Relaxed structures from a DFT study of interstitial O in a stack of monoclinic ZrO2(010) between TiN(001) electrodes with 5.5 more O per nm²

They can include metastable forms and reference structures, such as a clean host or a free molecule. Learned potentials proposed many of the starting structures, and made any amorphous part.

A periodic cell (N60O125Ti60Zr56), relaxed in r2SCAN:
301
Lattice="10.6607 0 0 3.6445 10.1684 0 0.5174 -0.2549 30.6042" pbc="T T T"
Ti 5.838 7.705 0.009
N 11.253 2.257 0.118
N 11.961 6.402 0.142
Ti 9.875 6.659 0.061
N 6.124 9.849 0.111
N 8.937 0.419 0.199
N 4.842 1.314 0.153
N 7.217 3.037 0.161
N 3.057 3.891 0.197
N 5.413 5.625 0.195
N 7.846 7.241 0.233
N 3.683 8.138 0.197
N 10.23 8.944 0.228
N 9.572 4.697 0.252
Ti 11.328 2.152 2.138
N 0.367 0.083 2.223
Ti 8.98 0.497 2.199
N 6.886 0.921 2.199
Ti 4.802 1.348 2.182
N 2.739 1.763 2.199
N 9.265 2.59 2.2
Ti 7.209 3.019 2.219
N 5.122 3.467 2.173
Ti 3.042 3.832 2.225
N 11.659 4.29 2.172
N 7.503 5.143 2.225
N 3.371 6.022 2.187
Ti 11.977 6.415 2.249
N 9.906 6.821 2.216
N 5.765 7.721 2.197
Ti 3.69 8.191 2.216
N 12.283 8.537 2.197
N 8.152 9.388 2.167
Ti 6.06 9.885 2.177
Ti 9.586 4.669 2.257
Ti 5.425 5.582 2.26
Ti 7.839 7.252 2.273
Ti 10.232 8.98 2.264
N 8.953 0.497 4.348
Ti 6.889 0.919 4.345
N 4.811 1.338 4.316
Ti 2.741 1.751 4.331
N 11.343 2.181 4.32
Ti 9.28 2.593 4.342
N 7.204 3.031 4.325
Ti 5.121 3.451 4.327
N 3.06 3.877 4.328
Ti 11.669 4.274 4.305
N 9.59 4.708 4.349
Ti 7.51 5.138 4.345
N 5.442 5.588 4.338
Ti 3.373 6.008 4.306
N 11.97 6.412 4.333
Ti 9.901 6.827 4.343
Ti 5.755 7.722 4.318
N 3.688 8.132 4.346
N 10.212 8.961 4.344
Ti 8.142 9.4 4.288
N 6.071 9.823 4.321
Ti 0.355 0.091 4.372
N 7.828 7.269 4.355
Ti 12.284 8.553 4.356
Ti 4.8 1.303 6.441
N 2.754 1.756 6.444
Ti 7.23 3.023 6.424
N 5.143 3.461 6.448
Ti 3.051 3.882 6.446
Ti 9.601 4.673 6.441
Ti 5.428 5.618 6.425
Ti 11.993 6.389 6.424
Ti 7.809 7.304 6.436
Ti 10.178 8.98 6.434
N 8.133 9.389 6.447
N 0.339 0.077 6.504
Ti 8.948 0.535 6.463
N 6.883 0.918 6.482
Ti 11.349 2.199 6.491
N 9.283 2.598 6.485
N 11.666 4.294 6.495
N 7.519 5.153 6.46
N 3.375 6.007 6.482
N 9.895 6.826 6.486
N 5.748 7.711 6.487
Ti 3.696 8.106 6.451
N 12.276 8.552 6.493
Ti 6.079 9.817 6.481
N 4.857 1.411 8.411
N 3.124 3.848 8.433
N 5.469 5.568 8.424
N 11.96 6.463 8.418
N 5.964 9.825 8.437
N 11.395 2.16 8.47
N 7.219 3.028 8.507
N 9.567 4.684 8.463
N 7.851 7.273 8.511
N 10.18 8.943 8.466
N 8.921 0.549 8.598
Ti 5.154 3.475 8.578
Ti 9.928 6.73 8.647
N 3.666 8.108 8.579
Ti 0.314 0.144 8.742
Ti 6.888 0.967 8.681
Ti 7.46 5.165 8.726
Ti 12.243 8.493 8.675
Ti 5.711 7.748 8.807
Ti 3.346 5.996 8.92
Ti 2.894 1.626 9.024
Ti 9.314 2.696 9.044
Ti 11.757 4.25 8.96
Ti 8.276 9.196 9.061
O 3.708 0.383 10.283
O 2.09 5.158 10.336
O 5.089 3.393 10.526
O 10.66 3.554 10.461
O 7.462 5.067 10.543
O 10.141 6.25 10.506
O 6.09 8.123 10.538
O 10.74 0.531 10.616
O 6.781 0.823 10.586
O 4.327 6.112 10.583
O 12 8.584 10.556
O 2.473 2.504 10.668
O 8.919 8.611 10.754
O 8.543 2.526 10.924
Zr 8.771 0.284 11.478
Zr 3.538 4.411 11.553
Zr 9.136 4.646 11.558
Zr 6.411 2.511 11.86
Zr 11.549 2.161 11.954
Zr 10.584 7.598 11.973
Zr 7.837 9.789 11.999
Zr 5.236 7.21 12.14
O 4.888 1.296 12.821
O 9.087 6.276 12.838
O 10.05 1.103 12.942
O 3.649 6.069 12.924
O 12.044 8.865 13.021
O 2.16 0.953 13.129
O 7.467 1.119 13.12
O 2.276 3.569 13.072
O 10.352 3.63 13.069
O 4.996 3.699 13.124
O 7.677 3.708 13.095
O 4.158 8.586 13.157
O 6.732 8.591 13.182
O 9.39 8.814 13.238
O 11.628 6.331 13.305
O 6.385 6.16 13.409
Zr 13.301 7.405 14.079
Zr 3.597 2.292 14.156
Zr 8.941 2.333 14.159
Zr 8.035 7.294 14.241
Zr 6.24 4.528 14.635
Zr 11.58 4.638 14.572
Zr 5.348 9.623 14.592
Zr 10.745 9.7 14.617
O 8.793 0.552 15.233
O 3.456 0.566 15.289
O 7.903 5.646 15.421
O 2.542 5.705 15.351
O 10.187 3.283 15.604
O 7.502 3.145 15.731
O 2.15 3.181 15.701
O 4.808 3.178 15.671
O 3.889 8.304 15.672
O 6.562 8.286 15.742
O 9.253 8.281 15.723
O 11.912 8.303 15.706
O 0.769 0.619 16.032
O 6.131 0.625 16.026
O 5.25 5.666 16.043
O 10.584 5.714 16.028
Zr 3.547 4.602 16.753
Zr 8.928 4.564 16.81
Zr 8.037 9.678 16.782
Zr 13.361 9.662 16.75
Zr 6.203 2.307 17.245
Zr 11.537 2.321 17.209
Zr 5.329 7.375 17.222
Zr 10.661 7.401 17.224
O 9.313 1.575 17.38
O 4.509 1.223 17.925
O 3.6 6.299 17.92
O 8.963 6.297 17.95
O 2.287 3.702 18.256
O 4.955 3.702 18.331
O 7.605 3.731 18.3
O 10.308 3.687 18.343
O 4.138 8.743 18.327
O 6.798 8.771 18.271
O 12.118 8.814 18.257
O 10.156 1.015 18.446
O 9.447 8.787 18.351
O 1.936 1.199 18.589
O 6.27 6.318 18.692
O 11.61 6.33 18.689
O 7.088 1.25 18.756
Zr 3.537 2.314 19.37
Zr 8.011 7.389 19.393
Zr 13.347 7.4 19.384
Zr 8.786 2.347 19.462
Zr 6.219 4.607 19.835
Zr 11.565 4.606 19.832
Zr 5.401 9.686 19.816
Zr 10.695 9.675 19.862
O 2.642 5.672 20.525
O 7.956 5.671 20.545
O 3.457 0.602 20.551
O 8.705 0.632 20.639
O 2.129 3.209 20.931
O 4.802 3.208 20.884
O 10.109 3.229 20.886
O 3.945 8.296 20.877
O 6.602 8.293 20.941
O 9.271 8.282 20.892
O 11.945 8.286 20.932
O 7.463 3.217 20.971
O 0.754 0.623 21.219
O 6.097 0.584 21.305
O 5.296 5.676 21.309
O 10.627 5.68 21.302
Zr 3.573 4.59 22.001
Zr 8.904 4.606 22.032
Zr 8.031 9.674 22.006
Zr 13.382 9.688 21.99
Zr 11.512 2.334 22.426
Zr 10.67 7.403 22.435
Zr 6.181 2.315 22.45
Zr 5.34 7.394 22.452
O 4.495 1.212 23.169
O 9.828 1.218 23.208
O 3.616 6.306 23.155
O 8.945 6.324 23.163
O 2.303 3.718 23.491
O 7.656 3.707 23.549
O 10.313 3.72 23.539
O 4.091 8.775 23.527
O 6.76 8.767 23.491
O 9.429 8.781 23.542
O 12.093 8.794 23.47
O 4.979 3.698 23.559
O 1.836 1.22 23.788
O 7.169 1.258 23.877
O 6.268 6.295 23.928
O 11.631 6.312 23.882
Zr 3.518 2.307 24.586
Zr 8.896 2.326 24.645
Zr 7.968 7.371 24.617
Zr 13.306 7.374 24.59
Zr 5.308 9.729 25.017
Zr 10.675 9.714 24.978
Zr 6.275 4.565 25.106
Zr 11.599 4.623 25.082
O 3.324 0.619 25.746
O 7.917 5.721 25.839
O 8.633 0.703 25.89
O 2.616 5.686 25.881
O 4.828 3.134 26.086
O 2.185 3.173 26.138
O 10.213 3.281 26.058
O 3.841 8.305 26.053
O 9.198 8.291 26.097
O 11.885 8.385 26.092
O 6.489 8.343 26.188
O 5.871 0.546 26.335
O 11.239 0.679 26.306
O 7.523 3.241 26.31
O 10.566 5.842 26.408
O 5.195 5.608 26.466
Zr 7.892 9.66 27.213
Zr 13.311 9.677 27.243
Zr 3.608 4.423 27.28
Zr 9.078 4.674 27.275
Zr 5.12 7.339 27.525
Zr 6.217 2.118 27.556
Zr 11.56 2.257 27.636
Zr 10.584 7.646 27.596
O 4.432 1.143 28.38
O 4.204 8.928 28.468
O 10.029 3.314 28.583
O 2.06 3.791 28.633
O 12.26 8.384 28.641
O 2.086 0.81 28.666
O 7.438 0.959 28.689
O 10.211 0.982 28.698
O 5.287 3.517 28.708
O 3.898 5.995 28.669
O 9.144 8.793 28.673
O 7.772 4.836 28.773
O 10.143 6.165 28.82
O 6.577 7.611 28.796
Ti 0.762 -0.111 29.963
Ti 3.359 1.239 30.05
Ti 9.799 2.4 30.257
Ti 7.392 0.764 30.485
Ti 12.299 4.014 30.524
Ti 7.964 4.889 30.531
Ti 12.682 8.302 30.547
Ti 5.524 3.339 30.578
Ti 3.891 5.896 30.574
Ti 8.811 9.02 30.589

A periodic cell (N60O125Ti60Zr56), relaxed in r2SCAN:
301
Lattice="10.6607 0 0 3.6445 10.1684 0 0.5174 -0.2549 30.6042" pbc="T T T"
Ti 9.881 6.665 0.04
Ti 5.832 7.7 -0.003
N 11.229 2.282 0.129
N 11.964 6.402 0.146
N 6.136 9.849 0.106
N 8.937 0.412 0.196
N 4.851 1.311 0.161
N 7.219 3.042 0.169
N 3.054 3.89 0.198
N 5.412 5.625 0.2
N 7.848 7.245 0.236
N 3.683 8.127 0.204
N 10.232 8.942 0.233
N 9.57 4.702 0.254
Ti 11.324 2.158 2.124
N 0.368 0.084 2.228
Ti 8.978 0.496 2.188
N 6.885 0.92 2.204
Ti 4.804 1.344 2.182
N 2.736 1.764 2.209
N 9.263 2.591 2.215
Ti 7.207 3.021 2.221
N 5.122 3.465 2.182
Ti 3.041 3.835 2.22
N 11.657 4.293 2.185
N 7.503 5.147 2.235
N 3.37 6.019 2.198
Ti 11.978 6.416 2.248
N 9.906 6.823 2.224
N 5.764 7.721 2.204
Ti 3.685 8.186 2.209
N 12.283 8.537 2.209
N 8.151 9.387 2.18
Ti 6.057 9.885 2.165
Ti 9.588 4.673 2.253
Ti 5.423 5.584 2.263
Ti 7.84 7.258 2.275
Ti 10.234 8.978 2.264
Ti 6.885 0.916 4.345
N 4.81 1.338 4.322
Ti 2.741 1.747 4.336
N 11.341 2.18 4.324
Ti 9.278 2.591 4.344
N 7.202 3.031 4.333
Ti 5.12 3.454 4.334
N 3.058 3.876 4.33
Ti 11.669 4.269 4.314
N 5.441 5.588 4.343
Ti 3.371 6.011 4.316
N 11.969 6.413 4.338
Ti 5.753 7.723 4.324
Ti 8.14 9.397 4.301
N 6.069 9.822 4.325
Ti 0.353 0.09 4.368
N 8.951 0.495 4.351
N 9.59 4.709 4.352
Ti 7.511 5.14 4.35
Ti 9.901 6.829 4.351
N 7.827 7.269 4.363
N 3.686 8.133 4.351
Ti 12.282 8.556 4.365
N 10.21 8.961 4.352
N 2.749 1.757 6.448
Ti 7.225 3.021 6.432
N 5.143 3.463 6.45
Ti 5.431 5.617 6.436
Ti 11.987 6.389 6.439
N 8.128 9.389 6.439
N 0.333 0.076 6.494
Ti 8.942 0.531 6.475
N 6.88 0.915 6.485
Ti 4.801 1.303 6.459
Ti 11.342 2.198 6.507
N 9.279 2.597 6.474
Ti 3.052 3.885 6.457
N 11.664 4.292 6.485
Ti 9.602 4.671 6.45
N 7.52 5.15 6.464
N 3.374 6.01 6.48
N 9.896 6.823 6.489
Ti 7.815 7.302 6.455
N 5.747 7.711 6.492
Ti 3.687 8.109 6.463
N 12.271 8.553 6.497
Ti 10.175 8.98 6.454
Ti 6.077 9.813 6.506
N 4.859 1.433 8.417
N 3.126 3.873 8.428
N 5.474 5.569 8.43
N 11.962 6.458 8.433
N 5.932 9.835 8.446
N 11.367 2.158 8.475
N 7.222 3.024 8.518
N 9.576 4.676 8.473
N 7.859 7.252 8.527
N 10.174 8.936 8.49
N 8.914 0.545 8.586
Ti 5.162 3.479 8.613
N 3.657 8.112 8.58
Ti 6.883 0.966 8.727
Ti 9.951 6.688 8.692
Ti 12.236 8.505 8.717
Ti 0.296 0.139 8.79
Ti 7.467 5.158 8.756
Ti 5.691 7.724 8.829
Ti 3.336 5.988 8.945
Ti 2.904 1.597 9.038
Ti 11.793 4.199 9.026
Ti 9.309 2.697 9.091
Ti 8.288 9.139 9.153
O 3.716 0.381 10.291
O 2.106 5.162 10.362
O 5.085 3.41 10.525
O 10.648 3.56 10.491
O 10.149 6.26 10.527
O 6.09 8.125 10.522
O 10.729 0.52 10.625
O 6.787 0.828 10.591
O 2.421 2.526 10.594
O 7.481 5.04 10.558
O 4.329 6.146 10.576
O 12.006 8.597 10.574
O 8.886 8.608 10.797
O 8.556 2.513 10.939
Zr 8.781 0.286 11.563
Zr 3.569 4.455 11.618
Zr 9.149 4.648 11.628
Zr 6.435 2.546 11.891
Zr 11.572 2.166 11.996
Zr 10.603 7.599 12.031
Zr 7.804 9.86 12.072
Zr 5.243 7.22 12.167
O 4.938 1.353 12.797
O 3.665 6.076 12.945
O 9.107 6.295 12.854
O 2.215 0.916 12.986
O 10.083 1.109 12.99
O 12.054 8.89 13.044
O 7.501 1.142 13.138
O 2.301 3.549 13.052
O 10.375 3.645 13.113
O 5.035 3.736 13.106
O 7.713 3.726 13.108
O 6.718 8.565 13.147
O 4.138 8.583 13.162
O 9.39 8.854 13.233
O 11.65 6.345 13.318
O 6.401 6.151 13.392
Zr 3.649 2.322 14.194
Zr 8.958 2.363 14.245
Zr 13.305 7.435 14.164
Zr 8.025 7.318 14.254
Zr 11.613 4.652 14.626
Zr 5.316 9.642 14.57
Zr 6.268 4.551 14.685
Zr 10.737 9.713 14.654
O 3.513 0.479 15.055
O 8.776 0.652 15.368
O 2.551 5.736 15.381
O 7.915 5.678 15.429
O 4.864 3.221 15.631
O 2.233 3.213 15.659
O 10.224 3.244 15.678
O 6.535 8.304 15.726
O 9.245 8.276 15.693
O 11.875 8.327 15.689
O 3.85 8.376 15.713
O 7.54 3.184 15.752
O 6.052 0.632 15.955
O 0.872 0.676 15.966
O 5.26 5.727 16.027
O 10.584 5.724 16.01
Zr 7.974 9.683 16.722
Zr 3.618 4.602 16.798
Zr 8.949 4.585 16.82
Zr 13.328 9.795 16.877
Zr 11.71 2.315 17.249
Zr 5.299 7.415 17.247
Zr 10.668 7.417 17.241
Zr 6.201 2.181 17.328
O 4.162 1.376 17.502
O 3.617 6.331 17.931
O 7.761 1.003 18.047
O 8.979 6.318 17.951
O 10.167 1.215 18.057
O 12.117 8.721 18.248
O 2.372 3.712 18.272
O 7.681 3.667 18.325
O 10.373 3.713 18.292
O 5.01 3.786 18.292
O 6.766 8.802 18.259
O 9.413 8.851 18.274
O 4.11 8.807 18.366
O 1.929 1.243 18.741
O 6.287 6.327 18.678
O 11.624 6.289 18.668
O 5.79 1.483 19.281
Zr 8.974 2.323 19.296
Zr 3.734 2.211 19.368
Zr 8.004 7.416 19.38
Zr 13.316 7.42 19.397
Zr 10.614 9.984 19.671
Zr 6.268 4.58 19.823
Zr 11.639 4.586 19.818
Zr 5.398 9.694 19.838
O 8.753 0.664 20.475
O 2.647 5.689 20.547
O 7.983 5.678 20.513
O 3.527 0.545 20.562
O 10.185 3.223 20.84
O 9.254 8.292 20.849
O 4.843 3.257 20.934
O 3.939 8.302 20.896
O 6.599 8.28 20.947
O 11.946 8.336 20.912
O 2.199 3.197 20.955
O 7.52 3.214 20.983
O 0.761 0.614 21.259
O 5.32 5.693 21.298
O 10.652 5.681 21.284
O 6.285 0.454 21.546
Zr 13.335 9.707 21.93
Zr 3.596 4.594 21.983
Zr 8.93 4.599 21.973
Zr 8.076 9.649 22.023
Zr 10.672 7.449 22.331
Zr 6.221 2.313 22.407
Zr 11.533 2.347 22.387
Zr 5.334 7.4 22.424
O 4.473 1.234 23.131
O 9.764 1.252 23.144
O 8.931 6.326 23.112
O 3.629 6.313 23.164
O 2.318 3.738 23.503
O 7.678 3.732 23.549
O 10.333 3.727 23.52
O 4.073 8.801 23.518
O 6.763 8.769 23.502
O 12.086 8.833 23.46
O 4.995 3.7 23.579
O 9.429 8.752 23.568
O 1.81 1.244 23.814
O 6.264 6.302 23.942
O 11.624 6.346 23.861
O 7.12 1.334 23.989
Zr 13.303 7.397 24.54
Zr 3.533 2.311 24.553
Zr 8.905 2.337 24.611
Zr 7.99 7.344 24.573
Zr 10.686 9.722 24.941
Zr 11.606 4.639 25.022
Zr 5.318 9.725 24.978
Zr 6.282 4.558 25.065
O 3.345 0.62 25.732
O 7.931 5.719 25.833
O 8.664 0.709 25.887
O 2.621 5.7 25.869
O 10.222 3.292 26.044
O 3.843 8.304 26.044
O 4.827 3.128 26.098
O 2.185 3.186 26.134
O 9.192 8.279 26.102
O 11.891 8.398 26.091
O 6.487 8.352 26.201
O 11.259 0.667 26.314
O 7.533 3.255 26.332
O 5.893 0.523 26.36
O 10.572 5.845 26.405
O 5.207 5.597 26.475
Zr 3.59 4.445 27.226
Zr 9.069 4.673 27.238
Zr 7.899 9.66 27.171
Zr 13.319 9.68 27.206
Zr 6.225 2.127 27.522
Zr 5.129 7.34 27.482
Zr 10.587 7.636 27.547
Zr 11.552 2.269 27.588
O 4.426 1.131 28.388
O 4.203 8.922 28.474
O 10.037 3.321 28.575
O 2.058 3.798 28.632
O 12.257 8.389 28.64
O 2.071 0.835 28.677
O 7.435 0.979 28.701
O 10.213 0.987 28.693
O 5.313 3.5 28.729
O 3.893 5.996 28.666
O 9.142 8.787 28.68
O 7.79 4.85 28.776
O 10.16 6.179 28.826
O 6.563 7.588 28.803
Ti 0.764 -0.102 29.921
Ti 3.386 1.24 30.022
Ti 9.797 2.409 30.228
Ti 7.387 0.767 30.481
Ti 12.301 4.011 30.482
Ti 7.969 4.895 30.523
Ti 3.892 5.892 30.541
Ti 12.679 8.305 30.503
Ti 8.812 9.005 30.542
Ti 5.537 3.342 30.561

A periodic cell (N60O125Ti60Zr56), relaxed in r2SCAN:
301
Lattice="10.6607 0 0 3.6445 10.1684 0 0.5174 -0.2549 30.6042" pbc="T T T"
Ti 9.886 6.659 0.044
Ti 5.841 7.696 -0.002
N 11.247 2.265 0.119
N 11.97 6.396 0.141
N 6.139 9.845 0.104
N 8.943 0.405 0.192
N 4.854 1.306 0.153
N 7.225 3.034 0.159
N 3.062 3.882 0.192
N 9.579 4.694 0.249
N 5.419 5.62 0.193
N 7.854 7.239 0.231
N 3.691 8.124 0.197
N 10.237 8.937 0.227
Ti 11.334 2.148 2.12
N 0.376 0.077 2.219
Ti 8.985 0.49 2.185
N 6.893 0.913 2.195
Ti 4.813 1.338 2.177
N 2.745 1.757 2.202
N 9.273 2.584 2.202
Ti 7.215 3.013 2.216
N 5.13 3.459 2.173
Ti 3.05 3.827 2.215
N 11.666 4.284 2.174
Ti 9.595 4.665 2.249
N 7.511 5.14 2.226
N 3.379 6.013 2.186
Ti 11.985 6.409 2.243
N 9.913 6.815 2.217
N 5.773 7.715 2.196
Ti 3.694 8.179 2.205
N 12.29 8.53 2.199
N 8.159 9.381 2.173
Ti 6.067 9.877 2.162
Ti 5.432 5.578 2.256
Ti 7.848 7.251 2.27
Ti 10.242 8.973 2.259
N 8.961 0.487 4.344
Ti 6.894 0.911 4.337
N 4.819 1.332 4.317
Ti 2.751 1.737 4.331
N 11.351 2.172 4.316
Ti 9.287 2.587 4.336
N 7.212 3.026 4.325
Ti 5.13 3.448 4.323
N 3.068 3.869 4.322
Ti 11.678 4.266 4.304
N 9.599 4.702 4.347
Ti 7.52 5.135 4.343
N 5.45 5.581 4.337
Ti 3.38 6.005 4.304
N 11.979 6.405 4.333
Ti 9.912 6.82 4.342
Ti 5.763 7.716 4.314
N 3.696 8.126 4.346
N 10.22 8.953 4.346
Ti 8.153 9.388 4.294
N 6.078 9.815 4.32
Ti 0.362 0.081 4.358
N 7.837 7.262 4.358
Ti 12.291 8.544 4.354
N 2.759 1.746 6.444
Ti 7.234 3.022 6.422
N 5.15 3.463 6.437
Ti 3.061 3.882 6.446
Ti 9.616 4.667 6.443
Ti 5.436 5.616 6.431
Ti 12.001 6.377 6.435
Ti 7.824 7.291 6.45
Ti 10.193 8.965 6.446
N 8.141 9.38 6.44
N 0.342 0.068 6.472
Ti 8.956 0.523 6.468
N 6.893 0.908 6.474
Ti 4.813 1.299 6.451
Ti 11.352 2.192 6.504
N 9.29 2.592 6.465
N 11.675 4.282 6.468
N 7.529 5.146 6.458
N 3.385 6 6.464
N 9.91 6.812 6.482
N 5.758 7.701 6.485
Ti 3.699 8.095 6.457
N 12.285 8.54 6.49
Ti 6.084 9.797 6.501
N 4.879 1.448 8.399
N 3.133 3.858 8.415
N 5.473 5.569 8.431
N 11.986 6.429 8.441
N 5.926 9.812 8.43
N 11.378 2.15 8.464
N 7.227 3.027 8.504
N 9.591 4.67 8.474
N 7.867 7.247 8.524
N 10.2 8.919 8.475
N 8.926 0.539 8.576
Ti 5.16 3.478 8.618
N 3.673 8.1 8.576
Ti 6.902 0.98 8.709
Ti 7.471 5.161 8.746
Ti 9.975 6.669 8.708
Ti 12.247 8.487 8.721
Ti 0.3 0.119 8.802
Ti 5.695 7.722 8.871
Ti 2.908 1.583 9.007
Ti 11.827 4.185 9.044
Ti 3.364 5.979 8.979
Ti 9.33 2.707 9.085
Ti 8.32 9.125 9.106
O 3.746 0.352 10.22
O 2.173 5.114 10.385
O 5.076 3.456 10.521
O 10.681 3.549 10.495
O 7.499 5.069 10.539
O 10.178 6.27 10.533
O 10.757 0.458 10.598
O 6.808 0.831 10.561
O 2.434 2.466 10.574
O 4.348 6.211 10.595
O 6.133 8.167 10.564
O 12.023 8.584 10.565
O 8.924 8.604 10.772
O 8.554 2.546 10.886
Zr 8.777 0.293 11.526
Zr 9.173 4.667 11.61
Zr 3.61 4.472 11.718
Zr 6.443 2.571 11.862
Zr 11.67 2.191 12.031
Zr 7.782 9.805 12.005
Zr 10.58 7.642 12.058
Zr 5.225 7.282 12.193
O 4.827 1.365 12.642
O 10.085 1.187 12.864
O 9.101 6.319 12.854
O 3.703 6.083 12.989
O 11.98 8.943 13.034
O 2.217 0.906 13.107
O 7.475 1.205 13.081
O 2.37 3.529 13.091
O 5.12 3.709 13.139
O 10.425 3.686 13.1
O 7.747 3.78 13.052
O 4.074 8.626 13.155
O 6.686 8.622 13.21
O 11.663 6.353 13.297
O 9.338 8.869 13.261
O 6.402 6.196 13.395
Zr 8.985 2.411 14.15
Zr 13.248 7.475 14.155
Zr 3.798 2.128 14.319
Zr 8.015 7.346 14.254
Zr 11.63 4.66 14.632
Zr 5.226 9.648 14.648
Zr 6.248 4.598 14.68
Zr 10.689 9.897 14.708
O 8.925 0.612 15.072
O 5.503 0.996 15.244
O 2.554 5.749 15.375
O 7.913 5.686 15.418
O 3.127 0.61 15.48
O 2.164 3.224 15.722
O 7.518 3.152 15.664
O 4.811 3.323 15.708
O 10.183 3.281 15.657
O 3.829 8.346 15.714
O 6.514 8.293 15.732
O 11.872 8.283 15.657
O 9.202 8.369 15.752
O 0.647 0.658 16.022
O 5.245 5.756 16.047
O 10.588 5.752 16.019
O 7.242 0.282 16.743
Zr 3.565 4.624 16.789
Zr 8.932 4.603 16.82
Zr 7.937 9.664 16.762
Zr 13.156 9.799 16.769
Zr 6.295 2.068 17.09
Zr 11.527 2.324 17.2
Zr 5.256 7.435 17.24
Zr 10.639 7.475 17.218
O 4.505 1.214 17.828
O 9.709 1.322 17.908
O 8.947 6.336 17.927
O 3.597 6.334 17.957
O 7.642 3.709 18.239
O 2.302 3.709 18.277
O 4.947 3.695 18.337
O 10.316 3.732 18.331
O 6.727 8.795 18.255
O 12.07 8.761 18.322
O 4.052 8.842 18.363
O 9.369 8.796 18.395
O 1.815 1.236 18.645
O 6.249 6.332 18.692
O 11.589 6.326 18.677
O 6.964 1.416 18.975
Zr 3.57 2.32 19.335
Zr 8.825 2.349 19.423
Zr 7.982 7.393 19.387
Zr 13.315 7.424 19.391
Zr 6.226 4.562 19.764
Zr 11.575 4.618 19.809
Zr 5.368 9.694 19.812
Zr 10.678 9.719 19.816
O 3.522 0.573 20.472
O 8.829 0.581 20.497
O 2.63 5.681 20.539
O 7.982 5.661 20.502
O 2.153 3.198 20.931
O 4.808 3.18 20.878
O 10.127 3.223 20.88
O 3.941 8.287 20.896
O 6.591 8.295 20.937
O 9.259 8.28 20.904
O 7.471 3.245 21.007
O 11.929 8.306 20.959
O 0.803 0.605 21.282
O 5.312 5.65 21.293
O 10.631 5.678 21.314
O 6.181 0.533 21.411
Zr 3.581 4.586 21.967
Zr 8.897 4.613 22
Zr 8.032 9.677 21.986
Zr 13.375 9.69 21.974
Zr 6.188 2.327 22.427
Zr 11.515 2.352 22.403
Zr 5.334 7.38 22.417
Zr 10.655 7.418 22.406
O 4.453 1.232 23.128
O 3.614 6.3 23.147
O 8.922 6.329 23.148
O 9.785 1.238 23.169
O 2.303 3.731 23.488
O 10.312 3.725 23.541
O 4.084 8.772 23.526
O 6.752 8.771 23.484
O 12.09 8.812 23.48
O 4.979 3.701 23.563
O 7.659 3.723 23.564
O 9.416 8.782 23.559
O 1.801 1.247 23.823
O 7.134 1.294 23.927
O 6.256 6.301 23.936
O 11.62 6.328 23.889
Zr 3.518 2.311 24.562
Zr 8.895 2.332 24.623
Zr 7.966 7.372 24.593
Zr 13.309 7.376 24.561
Zr 11.598 4.622 25.049
Zr 5.312 9.725 24.988
Zr 10.68 9.716 24.955
Zr 6.277 4.565 25.079
O 3.339 0.615 25.731
O 7.918 5.726 25.837
O 8.646 0.708 25.89
O 2.62 5.686 25.876
O 3.84 8.3 26.049
O 4.828 3.13 26.087
O 2.183 3.176 26.135
O 10.216 3.278 26.055
O 9.192 8.283 26.101
O 11.888 8.39 26.096
O 6.486 8.348 26.191
O 5.881 0.533 26.347
O 11.249 0.664 26.314
O 7.529 3.251 26.323
O 10.567 5.837 26.408
O 5.2 5.601 26.472
Zr 3.598 4.433 27.244
Zr 9.066 4.671 27.246
Zr 7.893 9.662 27.185
Zr 13.313 9.676 27.218
Zr 6.225 2.12 27.531
Zr 5.124 7.338 27.498
Zr 11.552 2.26 27.605
Zr 10.585 7.636 27.563
O 4.43 1.139 28.382
O 4.199 8.92 28.472
O 10.032 3.316 28.577
O 2.059 3.79 28.63
O 12.259 8.38 28.639
O 2.081 0.817 28.667
O 7.439 0.964 28.69
O 10.215 0.983 28.695
O 5.31 3.505 28.717
O 3.897 5.991 28.665
O 9.144 8.79 28.675
O 7.784 4.845 28.773
O 10.157 6.171 28.824
O 6.571 7.597 28.796
Ti 0.768 -0.11 29.933
Ti 3.379 1.238 30.029
Ti 9.801 2.404 30.235
Ti 7.394 0.759 30.476
Ti 12.305 4.006 30.493
Ti 7.975 4.889 30.523
Ti 12.687 8.297 30.512
Ti 5.54 3.335 30.561
Ti 3.898 5.888 30.551
Ti 8.818 9.006 30.553
